Relaxed structures from a DFT study of a 3-layer stack of MoS2 in AbA CaC AbA stacking; sites lettered from the bottom, anions in capitals

They can include metastable forms, forms that only their symmetry keeps from distorting, and reference structures, such as a clean host or a free molecule. Many lattices were held, and may come from another functional.

A free-standing sheet (3 Mo and 6 S atoms), relaxed in optB86b-vdW:
9
Lattice="2.7376 -1.5805 0 2.7376 1.5805 0 0 0 30" pbc="T T F"
S 0 0 7.244
Mo 1.825 0 8.816
S 0 0 10.388
S 3.65 0 13.428
Mo 0 0 15
S 3.65 0 16.572
S 0 0 19.612
Mo 1.825 0 21.184
S 0 0 22.756
